Relaxed surfaces of Nd4SbTe3 (Cmmm)

Miller indices refer to the conventional cell with roughly a = 9.0 Å, b = 12.7 Å, c = 4.5 Å. A slab's termination, or an adsorbate's site, needn't be the most stable one. Unless it was free, the lattice is the bulk crystal's, which may come from another functional.

A (201) slab (16 Nd, 4 Sb and 12 Te atoms), relaxed in r2SCAN+rVV10:
32
Lattice="8.9693 0 0 0.0088 8.9693 0 0 0 25.1467" pbc="T T F"
Te 5.62 1.122 7.548
Te 1.127 5.619 7.548
Te 1.114 1.113 7.63
Sb 5.618 5.613 7.562
Nd 3.413 3.41 8.036
Nd 7.807 3.422 8.058
Nd 3.429 7.804 8.058
Nd 7.803 7.795 8.053
Nd 5.58 1.164 10.778
Nd 1.17 5.578 10.778
Nd 5.583 5.577 10.788
Nd 1.164 1.163 10.92
Sb 3.371 3.368 11.082
Te 7.856 3.371 11.139
Te 3.379 7.853 11.139
Te 7.862 7.854 11.123
Te 5.61 1.121 14.008
Te 1.127 5.609 14.008
Te 5.613 5.608 14.023
Sb 1.126 1.125 14.065
Nd 3.333 3.329 14.227
Nd 7.887 3.328 14.369
Nd 3.336 7.884 14.369
Nd 7.893 7.885 14.359
Nd 1.084 1.083 17.111
Nd 5.659 1.071 17.089
Nd 1.076 5.658 17.089
Nd 5.672 5.666 17.094
Te 3.383 3.38 17.517
Te 7.846 3.371 17.598
Te 3.379 7.843 17.598
Sb 7.857 7.849 17.584

A (010) slab (8 Nd, 2 Sb and 6 Te atoms), relaxed in r2SCAN+rVV10 with the first 8 atoms held:
16
Lattice="4.4828 0 0 0 8.9817 0 0 0 25.0913" pbc="T T F"
Te 2.241 0 10.992
Nd 0 2.322 10.992
Sb 2.241 4.491 10.992
Nd 0 6.659 10.992
Nd 2.241 4.491 14.099
Nd 2.241 0 14.224
Te 0 2.245 14.162
Te 0 6.736 14.162
Te 0 2.238 7.628
Te 0 6.744 7.628
Nd 2.241 0 8.015
Nd 2.241 4.491 8.022
Nd 0 2.163 17.18
Nd 0 6.818 17.18
Sb 2.241 0 17.5
Te 2.241 4.491 17.46

A (150) slab (40 Nd, 10 Sb and 30 Te atoms), relaxed in r2SCAN+rVV10:
80
Lattice="8.9656 0 0 0 23.3318 0 0 0 27.7213" pbc="T T F"
Te 2.239 11.04 7.731
Te 8.965 22.672 7.68
Nd 0.116 8.961 8.617
Nd 4.363 8.959 8.616
Nd 2.136 20.679 8.682
Nd 6.831 20.673 8.686
Sb 6.726 6.88 8.78
Te 4.477 18.512 8.771
Sb 2.236 6.796 8.91
Te 0.007 18.446 8.922
Nd 4.525 4.839 9.749
Nd 8.922 4.825 9.764
Nd 2.294 16.453 9.864
Nd 6.671 16.481 9.852
Te 6.701 2.546 10.041
Te 2.263 2.579 10.041
Te 4.515 14.215 9.99
Te 8.935 14.266 10.005
Nd 0.006 0.378 10.698
Nd 2.233 12.151 10.749
Nd 4.477 0.433 10.951
Nd 6.732 12.186 11.016
Te 0.007 9.98 11.485
Te 4.476 9.983 11.483
Sb 2.236 21.644 11.513
Sb 6.729 21.646 11.514
Nd 6.726 7.769 11.932
Nd 2.239 7.76 11.99
Nd 0.002 19.501 12.029
Nd 4.482 19.497 11.973
Te 4.485 5.619 12.669
Te 8.962 5.63 12.695
Te 6.725 17.298 12.734
Te 2.242 17.314 12.758
Nd 2.235 3.445 13.226
Nd 6.728 3.449 13.227
Nd 0.013 15.041 13.209
Nd 4.473 15.043 13.205
Te -0.001 1.287 13.799
Sb 2.242 12.941 13.782
Te 4.482 1.313 13.923
Sb 6.725 12.991 13.939
Nd 4.495 10.891 14.513
Nd 8.956 10.888 14.516
Nd 2.245 22.483 14.494
Nd 6.718 22.487 14.496
Te 2.242 8.633 14.987
Te 6.724 8.617 14.963
Te 4.479 20.302 15.026
Te 0.002 20.312 15.052
Nd 4.485 6.43 15.692
Nd 8.964 6.434 15.748
Nd 6.721 18.171 15.731
Nd 2.244 18.163 15.79
Sb 2.247 4.285 16.207
Sb 6.718 4.288 16.208
Te 8.959 15.949 16.239
Te 4.489 15.951 16.236
Nd 2.249 13.746 16.705
Nd 8.96 2.167 16.77
Nd 4.489 2.222 17.023
Nd 6.715 13.78 16.973
Te 6.746 0.021 17.68
Te 2.218 0.054 17.68
Te 0.032 11.716 17.731
Te 4.452 11.665 17.716
Nd 2.188 9.45 17.869
Nd 6.777 9.479 17.858
Nd 0.042 21.093 17.972
Nd 4.439 21.107 17.958
Te 4.49 7.486 18.8
Sb 6.719 19.135 18.812
Te 8.96 7.419 18.95
Sb 2.244 19.051 18.941
Nd 2.348 5.258 19.035
Nd 6.619 5.253 19.04
Nd 4.599 16.971 19.105
Nd 8.846 16.973 19.105
Te 4.482 3.26 20.041
Te 6.721 14.892 19.991

A (221) slab (16 Nd, 4 Sb and 12 Te atoms), relaxed in r2SCAN+rVV10 with the first 16 atoms held:
32
Lattice="7.7687 0 0 2.5766 11.5799 0 0 0 25.5267" pbc="T T F"
Te 3.884 0 10.625
Nd 2.637 2.918 10.597
Te 1.288 5.79 10.625
Nd 7.708 8.662 10.653
Te 7.769 1.735 12.044
Nd 6.426 4.67 11.995
Sb 5.173 7.525 12.044
Nd 3.919 10.381 12.092
Nd 2.637 6.389 13.434
Nd 5.131 0.553 13.49
Te 3.884 3.471 13.462
Te 9.057 9.261 13.462
Nd 6.426 8.141 14.832
Nd 1.343 2.271 14.93
Te 7.769 5.206 14.881
Sb 5.173 10.996 14.881
Te 1.247 2.28 7.679
Te 6.444 8.115 7.668
Nd 7.599 5.142 8.072
Nd 5.004 10.925 8.11
Sb 5.072 4.007 9.081
Te 2.452 9.793 9.14
Nd 6.521 1.237 9.356
Nd 3.987 6.951 9.364
Nd 2.546 9.82 16.127
Nd 5.068 3.993 16.167
Te 6.566 1.192 16.383
Te 4.001 6.992 16.401
Nd 3.985 0.094 17.44
Nd 1.475 5.782 17.433
Sb 2.624 2.908 17.826
Te 7.826 8.684 17.801

A (150) slab (20 Nd, 5 Sb and 15 Te atoms), relaxed in r2SCAN+rVV10 with the first 20 atoms held:
40
Lattice="4.4828 0 0 0 23.3318 0 0 0 30.1616" pbc="T T F"
Nd 0 19.523 12.01
Te 0 5.622 12.641
Te 2.241 17.288 12.641
Nd 2.241 3.478 13.311
Nd 0 15.053 13.272
Te 0 1.3 13.861
Sb 2.241 12.966 13.861
Nd 0 10.879 14.45
Nd 2.241 22.454 14.411
Te 2.241 8.644 15.081
Te 0 20.31 15.081
Nd 0 6.409 15.712
Nd 2.241 18.166 15.751
Sb 2.241 4.322 16.301
Te 0 15.988 16.301
Nd 0 2.235 16.89
Nd 2.241 13.81 16.851
Te 2.241 0 17.521
Te 0 11.666 17.521
Nd 0 21.097 18.152
Te 0 22.853 7.817
Nd 2.241 20.83 8.556
Te 0 18.492 8.822
Nd 2.241 16.438 9.786
Te 0 14.193 10.02
Nd 0 0.315 10.808
Nd 2.241 12.146 11.006
Te 0 9.873 11.239
Sb 2.241 21.628 11.458
Nd 2.241 7.819 12.234
Nd 2.241 9.522 18.13
Te 0 7.361 18.682
Sb 2.241 19.058 18.921
Nd 0 16.886 19.186
Nd 2.241 5.296 19.287
Te 2.241 14.731 20.08
Nd 0 12.424 20.439
Sb 2.241 10.415 21.275
Nd 0 8.176 21.63
Te 2.241 6.075 22.262

A (150) slab (32 Nd, 8 Sb and 24 Te atoms), relaxed in r2SCAN+rVV10 with the first 22 atoms held:
64
Lattice="4.4828 0 0 0 23.3318 0 0 0 37.4824" pbc="T T F"
Nd 0 6.409 15.712
Nd 2.241 18.166 15.751
Sb 2.241 4.322 16.301
Te 0 15.988 16.301
Nd 0 2.235 16.89
Nd 2.241 13.81 16.851
Te 2.241 0 17.521
Te 0 11.666 17.521
Nd 2.241 9.522 18.191
Nd 0 21.097 18.152
Te 0 7.344 18.741
Sb 2.241 19.01 18.741
Nd 2.241 5.166 19.291
Nd 0 16.923 19.33
Te 0 3.022 19.961
Te 2.241 14.688 19.961
Nd 2.241 0.878 20.632
Nd 0 12.453 20.592
Sb 2.241 10.366 21.181
Te 0 22.032 21.181
Nd 2.241 19.854 21.731
Nd 0 8.279 21.771
Te 0 22.735 7.847
Nd 2.241 20.712 8.613
Te 0 18.389 8.831
Nd 2.241 16.388 9.888
Te 0 14.13 9.994
Nd 0 0.181 10.825
Nd 2.241 12.111 11.045
Te 0 9.845 11.22
Sb 2.241 21.524 11.525
Nd 0 19.36 11.993
Nd 2.241 7.857 12.295
Te 0 5.615 12.445
Te 2.241 17.241 12.785
Nd 0 15.001 13.179
Nd 2.241 3.559 13.364
Te 0 1.352 13.808
Sb 2.241 12.942 13.927
Nd 0 10.801 14.382
Nd 2.241 22.523 14.439
Te 0 20.334 15.072
Te 2.241 8.656 15.203
Te 0 17.699 22.337
Te 2.241 6.026 22.385
Nd 0 3.76 23.01
Nd 2.241 15.589 23.085
Te 0 13.396 23.559
Sb 2.241 1.671 23.667
Nd 2.241 11.264 24.232
Nd 0 22.871 24.156
Te 0 9.098 24.768
Te 2.241 20.73 24.981
Nd 0 18.436 25.282
Nd 2.241 6.987 25.476
Te 0 4.8 25.96
Sb 2.241 16.461 26.216
Nd 0 14.293 26.462
Nd 2.241 2.757 26.623
Te 2.241 12.169 27.419
Nd 0 9.858 27.706
Sb 2.241 7.866 28.602
Nd 0 5.636 28.921
Te 2.241 3.529 29.582

A (311) slab (40 Nd, 10 Sb and 30 Te atoms), relaxed in r2SCAN+rVV10:
80
Lattice="8.9693 0 0 -4.4985 23.2959 0 0 0 27.7352" pbc="T T F"
Te 1.106 6.946 7.8
Te 5.619 7.012 7.786
Nd 3.403 5.004 8.564
Nd 7.803 4.992 8.557
Nd 1.223 16.604 8.742
Sb 5.61 2.697 8.843
Nd 5.485 16.59 8.768
Te 1.123 2.686 8.855
Sb 3.36 14.421 8.904
Te -1.128 14.512 8.884
Nd 3.417 0.668 9.777
Nd 7.803 0.668 9.766
Nd 1.123 12.419 9.818
Nd 5.595 12.421 9.811
Te 1.116 21.679 9.929
Te 3.362 10.189 10.035
Te -3.377 21.704 9.958
Te -1.13 10.177 10.059
Nd 5.563 8.014 10.746
Nd 1.155 8.013 10.77
Nd -1.11 19.64 10.931
Nd 3.335 19.58 10.86
Te -1.125 5.858 11.481
Sb 3.366 5.855 11.473
Te -3.359 17.5 11.625
Sb 1.103 17.512 11.584
Nd 5.573 3.647 11.96
Nd 1.157 3.662 11.997
Nd 3.319 15.343 12.048
Nd -1.085 15.336 12.051
Te 3.365 1.502 12.673
Te 7.851 1.498 12.66
Te 1.118 13.163 12.745
Te 5.602 13.167 12.747
Nd 1.081 22.57 13.123
Nd 3.322 10.941 13.205
Nd -3.344 22.591 13.174
Nd -1.086 10.95 13.25
Sb 1.12 8.842 13.868
Te 5.604 8.842 13.868
Sb -1.13 20.49 13.868
Te 3.355 20.49 13.868
Nd -1.083 6.743 14.53
Nd 3.325 6.734 14.485
Nd -3.34 18.409 14.612
Nd 1.085 18.388 14.561
Te 1.121 4.52 14.99
Te 5.607 4.517 14.988
Te -1.126 16.182 15.063
Te 3.357 16.185 15.075
Nd 3.324 2.347 15.684
Nd 7.889 2.34 15.687
Nd 1.082 14.022 15.738
Nd 5.635 14.036 15.775
Te 5.598 0.183 16.11
Sb 1.136 0.172 16.151
Sb -1.127 11.828 16.262
Te 3.364 11.825 16.254
Nd -1.149 21.339 16.805
Nd 3.375 21.4 16.875
Nd 1.084 9.67 16.965
Nd 5.646 9.67 16.99
Te -1.123 7.495 17.7
Te 3.369 7.506 17.676
Te -3.376 19.3 17.806
Te 1.118 19.276 17.777
Nd 1.116 5.265 17.917
Nd 5.613 5.263 17.924
Nd -1.178 17.015 17.958
Nd 3.406 17.015 17.969
Sb 7.849 3.262 18.831
Te 3.367 3.172 18.851
Te 1.116 14.998 18.88
Sb 5.598 14.987 18.892
Nd 1.016 1.08 18.993
Nd 5.723 1.094 18.967
Nd -1.164 12.68 19.171
Nd 3.405 12.692 19.178
Te 1.133 10.737 19.935
Te 5.589 10.671 19.949
